Relaxed crystal structures

NaCrP2S6 (C2/c), relaxed in r2SCAN+rVV10:
{"group": "I2/a", "cell": {"a": 5.869, "b": 22.189, "c": 7.03, "beta": 107.94}, "sites": [["Na", "4e", 0.75, 0.2093, 0], ["Cr", "4e", 0.25, 0.9626, 0], ["P", "8f", 0.3049, 0.1181, 0.1643], ["S", "8f", 0.502, 0.0367, 0.2218], ["S", "8f", 0.9958, 0.1094, 0.2347], ["S", "8f", 0.4864, 0.1907, 0.2713]]}

Cs2NaCrP2 (Ibam), relaxed in r2SCAN+rVV10:
{"group": "Ibam", "cell": {"a": 6.633, "b": 16.056, "c": 6.382}, "sites": [["Cr", "4a", 0, 0, 0.25], ["Na", "4b", 0.5, 0, 0.25], ["P", "8j", 0.1923, 0.0798, 0], ["Cs", "8j", 0.2157, 0.3222, 0]]}

Rb4CrAsP2 (I4/m), relaxed in r2SCAN+rVV10:
{"group": "I4/m", "cell": {"a": 12.722, "c": 6.162}, "sites": [["Cr", "4d", 0, 0.5, 0.25], ["P", "8h", 0.1187, 0.5758, 0], ["Rb", "8h", 0.0674, 0.2459, 0], ["Rb", "8h", 0.303, 0.3841, 0], ["As", "4e", 0, 0, 0.1955]]}

Cs4CrSiP4 (P-1), relaxed in r2SCAN+rVV10:
{"group": "P-1", "cell": {"a": 6.145, "b": 8.305, "c": 13.795, "alpha": 80.97, "beta": 101.88, "gamma": 109.81}, "sites": [["Cr", "2i", 0.2499, 0.0003, 0], ["Si", "2i", 0.25, 0.5, 0.5001], ["P", "2i", 0.0829, 0.0621, 0.119], ["P", "2i", 0.4243, 0.7922, 0.0428], ["P", "2i", 0.0802, 0.5573, 0.6168], ["P", "2i", 0.4188, 0.2881, 0.5343], ["Cs", "2i", 0.1498, 0.42, 0.9027], ["Cs", "2i", 0.3627, 0.4445, 0.263], ["Cs", "2i", 0.1394, 0.9001, 0.4012], ["Cs", "2i", 0.3593, 0.944, 0.7534]]}

CrPCl8 (C2/c), relaxed in r2SCAN+rVV10:
{"group": "C2/c", "cell": {"a": 11.375, "b": 15.563, "c": 5.907, "beta": 104.99}, "sites": [["Cr", "4e", 0, 0.0612, 0.25], ["P", "4e", 0, 0.3487, 0.75], ["Cl", "8f", 0.119, 0.949, 0.4776], ["Cl", "8f", 0.1341, 0.1628, 0.4537], ["Cl", "8f", 0.1012, 0.2808, 1.0016], ["Cl", "8f", 0.1066, 0.4206, 0.6154]]}

Cs4CrOsP4 (C2/m), relaxed in r2SCAN+rVV10:
{"group": "C2/m", "cell": {"a": 17.456, "b": 5.816, "c": 14.624, "beta": 120.99}, "sites": [["Cs", "4i", 0.0849, 0, 0.2803], ["Cs", "4i", 0.2387, 0, 0.5988], ["Cs", "4i", 0.2663, 0, 0.9045], ["Cs", "4i", 0.4039, 0, 0.2159], ["Cr", "4g", 0, 0.2443, 0], ["Os", "4h", 0, 0.2512, 0.5], ["P", "4i", 0.0667, 0, 0.6376], ["P", "4i", 0.1019, 0, 0.9981], ["P", "4i", 0.4032, 0, 0.5094], ["P", "4i", 0.442, 0, 0.8652]]}

Cs4CrSiP4 (C2/m), relaxed in r2SCAN+rVV10:
{"group": "C2/m", "cell": {"a": 15.644, "b": 6.144, "c": 16.25, "beta": 124.16}, "sites": [["Cs", "4i", 0.0951, 0, 0.2463], ["Cs", "4i", 0.2492, 0, 0.5986], ["Cs", "4i", 0.2416, 0, 0.903], ["Cs", "4i", 0.4097, 0, 0.2633], ["Cr", "4g", 0, 0.2502, 0], ["Si", "4h", 0, 0.25, 0.5], ["P", "4i", 0.0297, 0, 0.6167], ["P", "4i", 0.1253, 0, 1.0431], ["P", "4i", 0.3768, 0, 0.4653], ["P", "4i", 0.4715, 0, 0.8811]]}

Cs4CrReP4 (C2/m), relaxed in r2SCAN+rVV10:
{"group": "C2/m", "cell": {"a": 17.373, "b": 5.895, "c": 14.786, "beta": 121.21}, "sites": [["Cs", "4i", 0.0897, 0, 0.2717], ["Cs", "4i", 0.2404, 0, 0.6024], ["Cs", "4i", 0.2664, 0, 0.9071], ["Cs", "4i", 0.4049, 0, 0.2151], ["Cr", "4g", 0, 0.2486, 0], ["Re", "4h", 0, 0.2518, 0.5], ["P", "4i", 0.0601, 0, 0.6375], ["P", "4i", 0.1036, 0, 0.9999], ["P", "4i", 0.3976, 0, 0.4994], ["P", "4i", 0.4387, 0, 0.8611]]}

Cs4CrP2Cl2 (C2/m), relaxed in r2SCAN+rVV10:
{"group": "C2/m", "cell": {"a": 15.968, "b": 6.457, "c": 16.021, "beta": 127.75}, "sites": [["Cs", "4i", 0.0862, 0, 0.2489], ["Cs", "4i", 0.2102, 0, 0.5882], ["Cs", "4i", 0.2479, 0, 0.9178], ["Cs", "4i", 0.4061, 0, 0.3022], ["Cr", "4g", 0, 0.259, 0], ["Cl", "4i", 0.046, 0, 0.6519], ["P", "4i", 0.1232, 0, 1.0478], ["Cl", "4i", 0.3395, 0, 0.4767], ["P", "4i", 0.4662, 0, 0.8755]]}

Cs2CrPS5 (P21), relaxed in r2SCAN+rVV10:
{"group": "P2_1", "cell": {"a": 11.93, "b": 5.593, "c": 8.076, "beta": 86.44}, "sites": [["Cr", "2a", -0.0089, 0, 0.0094], ["P", "2a", 0.2487, 0.0311, 0.8853], ["S", "2a", 0.1118, 0.2322, 0.8008], ["S", "2a", 0.1647, 0.7652, 0.0363], ["S", "2a", 0.0565, 0.253, 0.2125], ["S", "2a", 0.3459, 0.214, 0.0318], ["S", "2a", 0.3344, 0.8872, 0.6883], ["Cs", "2a", 0.8793, 0.2345, 0.5441], ["Cs", "2a", 0.5712, 0.2233, 0.7514]]}

Cs4CrSiP4 (I222), relaxed in r2SCAN+rVV10:
{"group": "I222", "cell": {"a": 7.444, "b": 14.109, "c": 6.197}, "sites": [["Cr", "2a", 0, 0, 0], ["Si", "2c", 0, 0, 0.5], ["P", "8k", 0.156, 0.0876, 0.2567], ["Cs", "8k", 0.1583, 0.3483, 0.2505]]}

Cs4CrSiP4 (P2/m), relaxed in r2SCAN+rVV10:
{"group": "P2/m", "cell": {"a": 7.48, "b": 6.143, "c": 14.072, "beta": 92.39}, "sites": [["Cs", "2m", 0.1592, 0, 0.64], ["Cs", "2m", 0.3683, 0, 0.147], ["Cs", "2n", 0.1668, 0.5, 0.3376], ["Cs", "2n", 0.327, 0.5, 0.8409], ["Cr", "2i", 0, 0.2498, 0], ["Si", "2l", 0.5, 0.2499, 0.5], ["P", "2m", 0.1367, 0, 0.9045], ["P", "2m", 0.35, 0, 0.4078], ["P", "2n", 0.1742, 0.5, 0.0782], ["P", "2n", 0.342, 0.5, 0.5813]]}
